Relaxed structures from a DFT study of interstitial C at the metastable form of the coincidence interface of NiAl(110) with N-terminated wurtzite AlN(000-1)

They can include metastable forms and reference structures, such as a clean host or a free molecule. Learned potentials proposed many of the starting structures, and made any amorphous part.

A slab (Al98CN44Ni54, net moment 6.8 μB), relaxed in r2SCAN with the first 38 atoms held:
197
Lattice="0 8.0993 0 -11.4542 0 0 0 0 35.63" pbc="T T F"
N -9.821 0.411 13.834
N -4.625 1.876 13.835
N -7.736 2.589 13.781
N -10.871 3.323 13.76
N -2.55 4.084 13.802
N -5.661 4.83 13.828
N -8.753 5.549 13.825
N -0.423 6.28 13.809
N -3.589 7.029 13.772
N -6.723 7.764 13.758
N -1.492 1.144 13.863
Al -2.197 5.852 14.303
Al -3.248 0.661 14.429
Al -6.376 1.395 14.372
Al -9.485 2.189 14.405
Al -10.5 5.042 14.375
Al -5.342 6.616 14.374
Al -1.157 2.929 14.454
Al -4.289 3.638 14.496
Al -7.391 4.315 14.469
Al -8.442 7.317 14.474
Al -0.1 8.026 14.504
Ni -9.312 3.598 16.742
Ni -6.408 7.71 16.663
Ni -3.569 7.716 16.778
Al -7.868 1.613 16.922
Al -4.984 1.639 16.898
Al -2.144 1.629 16.937
Ni -6.478 3.649 16.888
Ni -0.73 3.635 16.87
Ni -3.63 3.664 16.94
Ni -9.245 7.667 16.92
Al -10.753 1.602 16.951
Al -10.72 5.675 17.004
Al -7.865 5.667 16.959
Al -5.024 5.658 16.972
Al -2.141 5.668 17.018
Ni -0.677 7.699 16.954
N -6.366 1.45 6.545
N -4.283 3.671 6.541
N -10.532 5.139 6.515
N -0.119 8.079 6.5
N -3.243 0.728 6.624
N -9.49 2.199 6.629
N -1.164 2.924 6.631
N -7.407 4.4 6.618
N -2.197 5.879 6.639
N -5.324 6.611 6.552
N -8.446 7.353 6.626
Al -9.89 0.412 6.948
Al -1.443 1.11 6.947
Al -4.662 1.941 6.921
Al -5.61 4.864 6.919
Al -0.391 6.337 6.904
Al -6.646 7.803 6.928
Al -7.696 2.594 6.961
Al -10.859 3.439 6.965
Al -2.587 4.093 6.974
Al -8.842 5.565 6.952
Al -3.629 7.044 6.976
N -9.813 0.405 8.892
N -1.506 1.152 8.892
N -4.601 1.864 8.894
N -7.754 2.628 8.901
N -10.869 3.333 8.909
N -2.523 4.093 8.912
N -5.671 4.809 8.892
N -8.77 5.562 8.895
N -0.459 6.295 8.901
N -3.559 7.034 8.92
N -6.716 7.764 8.903
Al -3.238 0.702 9.441
Al -6.358 1.428 9.38
Al -9.488 2.158 9.433
Al -1.162 2.898 9.438
Al -4.287 3.632 9.395
Al -7.402 4.382 9.434
Al -10.53 5.114 9.389
Al -2.183 5.85 9.441
Al -5.333 6.575 9.38
Al -8.447 7.32 9.43
Al -0.121 8.057 9.394
N -6.363 1.452 11.326
N -9.49 2.177 11.346
N -4.291 3.659 11.337
N -10.521 5.129 11.338
N -5.331 6.599 11.326
N -8.465 7.338 11.348
N -0.123 8.086 11.344
N -3.239 0.723 11.365
N -1.17 2.917 11.352
N -7.407 4.394 11.354
N -2.197 5.866 11.37
Al -6.712 7.788 11.837
Al -9.833 0.425 11.903
Al -1.494 1.164 11.92
Al -4.625 1.907 11.886
Al -7.742 2.629 11.862
Al -10.872 3.365 11.854
Al -2.551 4.099 11.882
Al -5.661 4.844 11.889
Al -8.776 5.579 11.894
Al -0.437 6.321 11.872
Al -3.59 7.057 11.851
Al -10.716 3.634 18.893
Al -7.888 3.633 18.892
Al -5.025 3.646 18.932
Al -2.142 3.647 18.926
Al -10.716 7.692 18.939
Al -7.834 7.694 18.891
Al -5.023 7.706 18.853
Al -2.167 7.703 18.911
Ni -9.287 1.591 18.953
Ni -6.435 1.636 18.954
Ni -3.595 1.639 18.98
Ni -0.716 1.614 18.978
Ni -9.27 5.668 18.988
Ni -6.447 5.655 18.997
Ni -3.606 5.678 18.969
Ni -0.698 5.674 18.972
Ni -9.299 3.642 20.935
Ni -0.702 3.643 20.937
Ni -6.437 7.695 20.929
Ni -3.593 7.701 20.93
Al -10.725 1.622 20.971
Al -7.871 1.618 20.971
Al -5.016 1.621 20.973
Al -2.145 1.621 20.976
Ni -6.451 3.645 20.967
Ni -3.577 3.647 20.971
Al -10.729 5.666 20.978
Al -7.872 5.669 20.988
Al -5.009 5.674 20.979
Al -2.143 5.674 20.971
Ni -9.287 7.694 20.964
Ni -0.71 7.697 20.962
Ni -9.305 1.608 23.002
Ni -6.445 1.632 22.987
Ni -3.582 1.621 22.989
Ni -0.699 1.608 22.993
Al -10.726 3.644 22.997
Al -7.896 3.642 22.991
Al -5.015 3.644 22.986
Al -2.119 3.645 22.984
Ni -9.31 5.682 22.999
Ni -6.442 5.655 22.984
Ni -3.57 5.666 22.986
Ni -0.706 5.682 22.999
Al -10.723 7.695 22.992
Al -7.86 7.697 22.995
Al -5.022 7.695 22.986
Al -2.15 7.695 22.98
Al -10.724 1.623 25.026
Al -7.867 1.618 25.005
Al -5.034 1.619 25.012
Al -2.135 1.619 24.987
Ni -6.477 3.649 25.016
Ni -3.568 3.641 24.979
Al -10.742 5.666 25.018
Al -7.867 5.673 24.983
Al -5.008 5.677 24.987
Al -2.134 5.674 25.011
Ni -9.288 7.689 25.049
Ni -3.592 7.702 25.005
Ni -0.684 7.698 25.015
Ni -9.29 3.644 25.091
Ni -0.686 3.643 25.057
Ni -6.465 7.698 25.07
Ni -9.291 5.706 26.928
Ni -6.427 5.668 26.949
Ni -9.271 1.589 26.963
Ni -6.498 1.646 27.039
Ni -3.568 1.597 26.966
Ni -0.718 1.596 27.007
Al -4.986 3.643 26.95
Al -2.171 3.657 26.99
Ni -3.6 5.707 26.998
Al -2.146 7.692 26.986
Al -10.708 3.634 27.13
Ni -0.69 5.704 27.055
Al -10.667 7.701 27.121
Al -5.069 7.717 27.08
Al -7.899 3.647 27.177
Al -7.859 7.682 27.214
Ni -7.864 5.503 28.837
Ni -6.206 3.668 28.88
Ni -3.595 3.667 28.918
Ni -3.558 7.702 28.898
Ni -0.759 7.69 28.917
Al -4.985 1.606 29.031
Ni -1.033 3.664 29.023
Al -2.209 1.58 29.143
Al -10.772 1.651 29.06
Al -10.563 5.574 29.058
Al -5.077 5.739 29.066
Al -2.217 5.73 29.145
C -10.645 3.595 29.258

A slab (Al98CN44Ni54, net moment 2.7 μB), relaxed in r2SCAN with the first 38 atoms held:
197
Lattice="0 8.0993 0 -11.4542 0 0 0 0 35.63" pbc="T T F"
N -9.821 0.411 13.834
N -4.625 1.876 13.835
N -7.736 2.589 13.781
N -10.871 3.323 13.76
N -2.55 4.084 13.802
N -5.661 4.83 13.828
N -8.753 5.549 13.825
N -0.423 6.28 13.809
N -3.589 7.029 13.772
N -6.723 7.764 13.758
N -1.492 1.144 13.863
Al -2.197 5.852 14.303
Al -3.248 0.661 14.429
Al -6.376 1.395 14.372
Al -9.485 2.189 14.405
Al -10.5 5.042 14.375
Al -5.342 6.616 14.374
Al -1.157 2.929 14.454
Al -4.289 3.638 14.496
Al -7.391 4.315 14.469
Al -8.442 7.317 14.474
Al -0.1 8.026 14.504
Ni -9.312 3.598 16.742
Ni -6.408 7.71 16.663
Ni -3.569 7.716 16.778
Al -7.868 1.613 16.922
Al -4.984 1.639 16.898
Al -2.144 1.629 16.937
Ni -6.478 3.649 16.888
Ni -0.73 3.635 16.87
Ni -3.63 3.664 16.94
Ni -9.245 7.667 16.92
Al -10.753 1.602 16.951
Al -10.72 5.675 17.004
Al -7.865 5.667 16.959
Al -5.024 5.658 16.972
Al -2.141 5.668 17.018
Ni -0.677 7.699 16.954
C -7.949 0.816 6.241
N -8.943 1.73 6.235
N -6.62 1.268 6.465
N -1.197 2.93 6.495
N -4.365 3.569 6.545
N -7.396 4.51 6.542
N -10.482 5.237 6.504
N -5.218 6.553 6.53
N -8.278 7.575 6.455
N -0.174 8.097 6.523
N -3.279 0.701 6.627
N -2.19 5.811 6.651
Al -1.468 1.196 6.915
Al -4.738 1.842 6.897
Al -11.092 3.628 6.947
Al -2.603 4.002 6.914
Al -5.644 4.85 6.898
Al -8.759 5.64 6.879
Al -0.417 6.36 6.921
Al -9.967 0.37 6.982
Al -7.681 2.835 7.008
Al -3.577 7.002 7.019
Al -6.505 7.574 7.122
N -4.664 1.834 8.841
N -10.832 3.344 8.822
N -9.829 0.418 8.879
N -1.525 1.146 8.892
N -7.745 2.632 8.896
N -2.555 4.084 8.892
N -5.643 4.809 8.917
N -8.765 5.626 8.857
N -0.465 6.285 8.909
N -3.542 7.029 8.954
N -6.682 7.745 8.98
Al -3.245 0.7 9.436
Al -6.383 1.427 9.448
Al -9.486 2.167 9.422
Al -1.162 2.899 9.368
Al -4.299 3.614 9.386
Al -7.4 4.42 9.388
Al -10.5 5.133 9.364
Al -2.186 5.825 9.447
Al -0.146 8.059 9.393
Al -5.287 6.543 9.452
Al -8.457 7.34 9.454
N -9.495 2.183 11.333
N -1.159 2.922 11.315
N -4.291 3.639 11.334
N -7.412 4.404 11.336
N -10.514 5.127 11.321
N -0.126 8.085 11.345
N -3.248 0.73 11.363
N -6.369 1.456 11.354
N -2.194 5.858 11.377
N -5.321 6.593 11.366
N -8.469 7.351 11.36
Al -6.712 7.783 11.849
Al -9.841 0.432 11.906
Al -1.493 1.173 11.902
Al -4.625 1.904 11.906
Al -7.751 2.645 11.862
Al -10.875 3.371 11.851
Al -2.548 4.088 11.871
Al -5.661 4.831 11.886
Al -8.776 5.583 11.89
Al -0.434 6.317 11.865
Al -3.577 7.058 11.857
Al -10.715 3.633 18.892
Al -7.885 3.632 18.89
Al -5.026 3.645 18.93
Al -2.144 3.646 18.926
Al -10.715 7.69 18.94
Al -7.833 7.693 18.891
Al -5.023 7.704 18.854
Al -2.169 7.701 18.912
Ni -9.284 1.591 18.953
Ni -6.434 1.634 18.952
Ni -3.597 1.637 18.979
Ni -0.718 1.614 18.978
Ni -9.267 5.665 18.99
Ni -6.448 5.654 18.996
Ni -3.607 5.677 18.971
Ni -0.698 5.671 18.974
Ni -9.292 3.641 20.931
Ni -0.702 3.642 20.935
Ni -6.436 7.693 20.931
Ni -3.597 7.699 20.934
Al -10.721 1.618 20.966
Al -7.865 1.616 20.971
Al -5.019 1.618 20.974
Al -2.151 1.619 20.973
Ni -6.448 3.644 20.965
Ni -3.587 3.645 20.967
Al -10.725 5.666 20.976
Al -7.866 5.668 20.99
Al -5.011 5.673 20.982
Al -2.149 5.673 20.971
Ni -9.28 7.692 20.966
Ni -0.712 7.696 20.962
Ni -9.292 1.613 22.992
Ni -6.444 1.629 22.995
Ni -3.594 1.62 22.988
Ni -0.699 1.612 22.975
Al -10.719 3.644 22.983
Al -7.883 3.641 22.993
Al -5.021 3.643 22.995
Al -2.132 3.643 22.971
Ni -9.298 5.677 22.997
Ni -6.439 5.655 22.992
Ni -3.581 5.664 22.993
Ni -0.709 5.676 22.986
Al -10.718 7.694 22.99
Al -7.855 7.696 23.007
Al -5.026 7.694 22.998
Al -2.156 7.693 22.983
Al -10.712 1.619 25.002
Al -7.866 1.616 25.017
Al -5.036 1.618 25.027
Al -2.146 1.615 24.963
Ni -6.477 3.647 25.045
Ni -3.571 3.641 24.988
Ni -0.693 3.638 25.008
Al -10.738 5.668 24.996
Al -7.861 5.672 24.998
Al -5.013 5.674 25.009
Al -2.138 5.674 24.996
Ni -3.606 7.699 25.029
Ni -0.684 7.698 25.011
Ni -9.282 3.646 25.069
Ni -9.279 7.689 25.066
Ni -6.463 7.697 25.102
Ni -0.729 1.621 26.94
Ni -9.316 5.678 26.931
Ni -9.295 1.602 26.992
Ni -3.548 1.603 26.974
Al -4.974 3.643 26.975
Al -2.149 3.655 26.991
Ni -6.432 5.661 26.988
Ni -3.571 5.699 27.007
Ni -0.695 5.674 27.019
Al -2.128 7.692 26.981
Ni -6.495 1.643 27.055
Al -10.702 3.638 27.088
Al -10.686 7.697 27.103
Al -5.066 7.713 27.122
Al -7.915 3.634 27.212
Al -7.881 7.674 27.229
Ni -6.204 3.698 28.898
Ni -3.537 3.669 28.924
Ni -0.793 3.664 28.905
Ni -7.955 5.494 28.852
Ni -3.498 7.705 28.907
Ni -0.782 7.688 28.912
Al -10.839 1.626 28.962
Al -4.943 1.632 29.035
Al -10.634 5.661 29.016
Al -5.018 5.731 29.072
Al -2.14 5.679 29.148
Al -2.144 1.633 29.151

A slab (Al98N44Ni54, net moment 6.8 μB), relaxed in r2SCAN with the first 38 atoms held:
196
Lattice="0 8.0993 0 -11.4542 0 0 0 0 35.63" pbc="T T F"
N -9.821 0.411 13.834
N -4.625 1.876 13.835
N -7.736 2.589 13.781
N -10.871 3.323 13.76
N -2.55 4.084 13.802
N -5.661 4.83 13.828
N -8.753 5.549 13.825
N -0.423 6.28 13.809
N -3.589 7.029 13.772
N -6.723 7.764 13.758
N -1.492 1.144 13.863
Al -2.197 5.852 14.303
Al -3.248 0.661 14.429
Al -6.376 1.395 14.372
Al -9.485 2.189 14.405
Al -10.5 5.042 14.375
Al -5.342 6.616 14.374
Al -1.157 2.929 14.454
Al -4.289 3.638 14.496
Al -7.391 4.315 14.469
Al -8.442 7.317 14.474
Al -0.1 8.026 14.504
Ni -9.312 3.598 16.742
Ni -6.408 7.71 16.663
Ni -3.569 7.716 16.778
Al -7.868 1.613 16.922
Al -4.984 1.639 16.898
Al -2.144 1.629 16.937
Ni -6.478 3.649 16.888
Ni -0.73 3.635 16.87
Ni -3.63 3.664 16.94
Ni -9.245 7.667 16.92
Al -10.753 1.602 16.951
Al -10.72 5.675 17.004
Al -7.865 5.667 16.959
Al -5.024 5.658 16.972
Al -2.141 5.668 17.018
Ni -0.677 7.699 16.954
N -6.365 1.454 6.513
N -1.16 2.923 6.547
N -5.321 6.615 6.521
N -0.121 8.08 6.534
N -3.239 0.725 6.628
N -9.492 2.203 6.624
N -4.281 3.671 6.623
N -7.411 4.396 6.62
N -10.535 5.144 6.551
N -2.201 5.873 6.638
N -8.444 7.351 6.626
Al -1.439 1.175 6.924
Al -7.692 2.585 6.95
Al -10.911 3.416 6.93
Al -0.405 6.338 6.932
Al -6.638 7.809 6.901
Al -9.88 0.416 6.959
Al -4.68 1.885 6.95
Al -2.489 4.066 6.967
Al -5.65 4.912 6.953
Al -8.835 5.564 6.966
Al -3.633 7.04 6.968
N -9.814 0.404 8.897
N -1.504 1.136 8.895
N -4.597 1.879 8.896
N -7.755 2.627 8.895
N -10.855 3.337 8.906
N -2.549 4.102 8.907
N -5.661 4.801 8.894
N -8.765 5.563 8.902
N -0.46 6.289 8.91
N -3.562 7.038 8.917
N -6.714 7.764 8.896
Al -3.228 0.7 9.44
Al -6.363 1.428 9.374
Al -9.489 2.163 9.431
Al -1.159 2.895 9.39
Al -4.285 3.635 9.439
Al -7.404 4.374 9.437
Al -10.526 5.106 9.394
Al -2.193 5.853 9.443
Al -5.332 6.581 9.379
Al -8.443 7.323 9.431
Al -0.125 8.057 9.401
N -6.361 1.452 11.322
N -9.488 2.176 11.346
N -1.172 2.92 11.332
N -10.519 5.13 11.341
N -5.331 6.597 11.324
N -8.463 7.338 11.349
N -0.122 8.085 11.349
N -3.243 0.724 11.366
N -4.293 3.659 11.355
N -7.405 4.393 11.354
N -2.198 5.867 11.37
Al -10.875 3.364 11.847
Al -6.711 7.788 11.836
Al -9.832 0.425 11.903
Al -1.493 1.169 11.911
Al -4.626 1.903 11.893
Al -7.742 2.627 11.862
Al -2.545 4.097 11.883
Al -5.663 4.846 11.897
Al -8.776 5.58 11.894
Al -0.437 6.321 11.872
Al -3.59 7.057 11.852
Al -10.716 3.633 18.892
Al -7.886 3.632 18.89
Al -5.026 3.645 18.93
Al -2.144 3.646 18.926
Al -10.715 7.69 18.94
Al -7.833 7.693 18.891
Al -5.023 7.704 18.854
Al -2.169 7.701 18.913
Ni -9.284 1.591 18.953
Ni -6.434 1.635 18.952
Ni -3.597 1.637 18.979
Ni -0.718 1.614 18.978
Ni -9.267 5.665 18.99
Ni -6.448 5.654 18.996
Ni -3.607 5.677 18.971
Ni -0.698 5.671 18.974
Ni -9.292 3.641 20.931
Ni -0.702 3.642 20.935
Ni -6.436 7.693 20.931
Ni -3.597 7.699 20.934
Al -10.721 1.618 20.966
Al -7.865 1.616 20.971
Al -5.019 1.618 20.974
Al -2.151 1.619 20.973
Ni -6.448 3.644 20.965
Ni -3.587 3.645 20.967
Al -10.725 5.667 20.976
Al -7.866 5.668 20.99
Al -5.011 5.673 20.982
Al -2.149 5.673 20.971
Ni -9.28 7.692 20.966
Ni -0.712 7.696 20.962
Ni -9.292 1.613 22.992
Ni -6.444 1.629 22.995
Ni -3.594 1.62 22.988
Ni -0.699 1.612 22.975
Al -10.719 3.644 22.983
Al -7.883 3.641 22.993
Al -5.021 3.643 22.995
Al -2.132 3.643 22.971
Ni -9.298 5.677 22.997
Ni -6.439 5.655 22.992
Ni -3.581 5.664 22.993
Ni -0.709 5.676 22.986
Al -10.718 7.694 22.99
Al -7.855 7.696 23.007
Al -5.026 7.694 22.998
Al -2.156 7.693 22.983
Al -10.712 1.619 25.002
Al -7.866 1.617 25.017
Al -5.036 1.618 25.027
Al -2.146 1.615 24.963
Ni -6.477 3.647 25.045
Ni -3.571 3.641 24.988
Ni -0.693 3.638 25.008
Al -10.738 5.668 24.996
Al -7.861 5.672 24.998
Al -5.013 5.675 25.009
Al -2.138 5.674 24.996
Ni -3.606 7.699 25.029
Ni -0.684 7.698 25.011
Ni -9.282 3.646 25.069
Ni -9.279 7.689 25.066
Ni -6.463 7.697 25.102
Ni -0.729 1.621 26.94
Ni -9.316 5.678 26.931
Ni -9.295 1.602 26.992
Ni -3.548 1.603 26.974
Al -4.974 3.643 26.975
Al -2.149 3.655 26.991
Ni -6.432 5.661 26.988
Ni -3.571 5.699 27.007
Ni -0.695 5.674 27.019
Al -2.128 7.692 26.981
Ni -6.495 1.643 27.055
Al -10.702 3.638 27.088
Al -10.686 7.697 27.103
Al -5.066 7.713 27.122
Al -7.915 3.634 27.212
Al -7.881 7.674 27.229
Ni -6.204 3.698 28.897
Ni -3.537 3.669 28.924
Ni -0.793 3.664 28.905
Ni -7.956 5.494 28.852
Ni -3.498 7.705 28.907
Ni -0.782 7.689 28.912
Al -10.839 1.626 28.962
Al -4.943 1.632 29.035
Al -10.634 5.661 29.016
Al -5.017 5.731 29.072
Al -2.14 5.679 29.148
Al -2.144 1.633 29.151

A slab (Al98CN44Ni54, net moment 6.8 μB), relaxed in r2SCAN with the first 38 atoms held:
197
Lattice="0 8.0993 0 -11.4542 0 0 0 0 35.63" pbc="T T F"
N -9.821 0.411 13.834
N -4.625 1.876 13.835
N -7.736 2.589 13.781
N -10.871 3.323 13.76
N -2.55 4.084 13.802
N -5.661 4.83 13.828
N -8.753 5.549 13.825
N -0.423 6.28 13.809
N -3.589 7.029 13.772
N -6.723 7.764 13.758
N -1.492 1.144 13.863
Al -2.197 5.852 14.303
Al -3.248 0.661 14.429
Al -6.376 1.395 14.372
Al -9.485 2.189 14.405
Al -10.5 5.042 14.375
Al -5.342 6.616 14.374
Al -1.157 2.929 14.454
Al -4.289 3.638 14.496
Al -7.391 4.315 14.469
Al -8.442 7.317 14.474
Al -0.1 8.026 14.504
Ni -9.312 3.598 16.742
Ni -6.408 7.71 16.663
Ni -3.569 7.716 16.778
Al -7.868 1.613 16.922
Al -4.984 1.639 16.898
Al -2.144 1.629 16.937
Ni -6.478 3.649 16.888
Ni -0.73 3.635 16.87
Ni -3.63 3.664 16.94
Ni -9.245 7.667 16.92
Al -10.753 1.602 16.951
Al -10.72 5.675 17.004
Al -7.865 5.667 16.959
Al -5.024 5.658 16.972
Al -2.141 5.668 17.018
Ni -0.677 7.699 16.954
N -6.367 1.45 6.545
N -4.283 3.671 6.541
N -10.532 5.139 6.515
N -0.119 8.078 6.5
N -3.243 0.728 6.624
N -9.49 2.199 6.629
N -1.164 2.924 6.631
N -7.407 4.399 6.618
N -2.197 5.879 6.639
N -5.324 6.611 6.551
N -8.446 7.353 6.626
Al -9.891 0.412 6.948
Al -1.443 1.11 6.947
Al -4.662 1.942 6.921
Al -5.611 4.864 6.919
Al -0.391 6.337 6.904
Al -6.646 7.803 6.928
Al -7.696 2.594 6.961
Al -10.859 3.439 6.965
Al -2.587 4.093 6.973
Al -8.842 5.565 6.952
Al -3.629 7.044 6.976
N -9.813 0.405 8.892
N -1.506 1.153 8.891
N -4.601 1.864 8.894
N -7.755 2.628 8.901
N -10.869 3.333 8.909
N -2.522 4.093 8.911
N -5.671 4.809 8.892
N -8.77 5.562 8.896
N -0.459 6.295 8.901
N -3.558 7.034 8.92
N -6.716 7.764 8.903
Al -3.238 0.702 9.441
Al -6.358 1.428 9.38
Al -9.488 2.158 9.433
Al -1.162 2.898 9.438
Al -4.287 3.632 9.395
Al -7.402 4.382 9.434
Al -10.53 5.114 9.389
Al -2.183 5.85 9.441
Al -5.333 6.575 9.38
Al -8.447 7.32 9.43
Al -0.121 8.058 9.394
N -6.363 1.452 11.326
N -9.49 2.177 11.346
N -4.291 3.659 11.337
N -10.521 5.129 11.338
N -5.331 6.599 11.325
N -8.465 7.338 11.348
N -0.123 8.086 11.344
N -3.239 0.723 11.365
N -1.17 2.917 11.352
N -7.407 4.394 11.354
N -2.197 5.866 11.37
Al -6.712 7.788 11.837
Al -9.833 0.425 11.903
Al -1.494 1.164 11.92
Al -4.625 1.907 11.886
Al -7.742 2.629 11.862
Al -10.872 3.365 11.854
Al -2.551 4.099 11.882
Al -5.661 4.844 11.888
Al -8.776 5.579 11.893
Al -0.437 6.321 11.872
Al -3.59 7.057 11.851
Al -10.717 3.632 18.891
Al -7.885 3.631 18.89
Al -5.026 3.644 18.93
Al -2.143 3.645 18.925
Al -10.716 7.69 18.941
Al -7.836 7.692 18.893
Al -5.022 7.704 18.855
Al -2.167 7.701 18.912
Ni -9.286 1.592 18.954
Ni -6.434 1.633 18.953
Ni -3.595 1.636 18.979
Ni -0.717 1.615 18.979
Ni -9.271 5.663 18.988
Ni -6.447 5.655 18.995
Ni -3.605 5.678 18.969
Ni -0.698 5.668 18.972
Ni -9.298 3.639 20.927
Ni -0.701 3.64 20.936
Ni -6.437 7.693 20.931
Ni -3.589 7.698 20.936
Al -10.725 1.614 20.972
Al -7.871 1.614 20.971
Al -5.016 1.617 20.973
Al -2.146 1.618 20.976
Ni -6.448 3.642 20.963
Ni -3.582 3.644 20.965
Al -10.73 5.668 20.977
Al -7.871 5.668 20.987
Al -5.009 5.672 20.978
Al -2.144 5.672 20.971
Ni -9.288 7.69 20.972
Ni -0.712 7.695 20.963
Ni -9.305 1.62 23.003
Ni -6.443 1.627 22.987
Ni -3.582 1.62 22.99
Ni -0.702 1.616 22.993
Al -10.726 3.643 22.984
Al -7.886 3.64 22.98
Al -5.015 3.642 22.988
Al -2.129 3.643 22.974
Ni -9.311 5.672 22.996
Ni -6.44 5.655 22.98
Ni -3.57 5.664 22.987
Ni -0.709 5.671 22.998
Al -10.725 7.694 23.004
Al -7.866 7.696 23.002
Al -5.02 7.693 22.986
Al -2.144 7.693 22.994
Al -10.725 1.615 25.024
Al -7.866 1.617 25.002
Al -5.033 1.618 25.013
Al -2.137 1.613 24.99
Ni -9.294 3.648 25.046
Ni -6.478 3.646 25.022
Ni -3.561 3.64 24.979
Ni -0.692 3.639 25.018
Al -10.743 5.671 25.014
Al -7.864 5.671 24.974
Al -5.009 5.67 24.988
Al -2.134 5.673 25.015
Ni -3.604 7.698 25.016
Ni -9.282 7.692 25.087
Ni -6.457 7.695 25.065
Ni -0.679 7.695 25.056
Ni -9.284 5.648 26.913
Ni -6.438 5.658 26.945
Ni -9.27 1.619 26.96
Ni -6.5 1.634 27.036
Ni -3.571 1.609 26.971
Ni -0.718 1.642 27.008
Al -4.989 3.636 26.956
Al -2.166 3.654 27.006
Ni -3.604 5.685 27
Al -2.154 7.687 26.977
Al -10.679 3.636 27.11
Ni -0.678 5.641 27.061
Al -10.691 7.701 27.129
Al -5.075 7.707 27.093
Al -7.9 3.632 27.183
Al -7.865 7.666 27.192
Ni -7.877 5.49 28.847
Ni -6.222 3.661 28.886
Ni -3.6 3.658 28.923
Ni -0.763 3.657 28.916
Ni -3.551 7.693 28.902
Al -4.988 1.595 29.035
Ni -0.999 7.684 29.007
Al -10.77 1.599 29.059
Al -2.205 1.673 29.138
Al -2.214 5.623 29.141
Al -5.079 5.734 29.064
Al -10.523 5.771 29.063
C -10.616 7.755 29.261
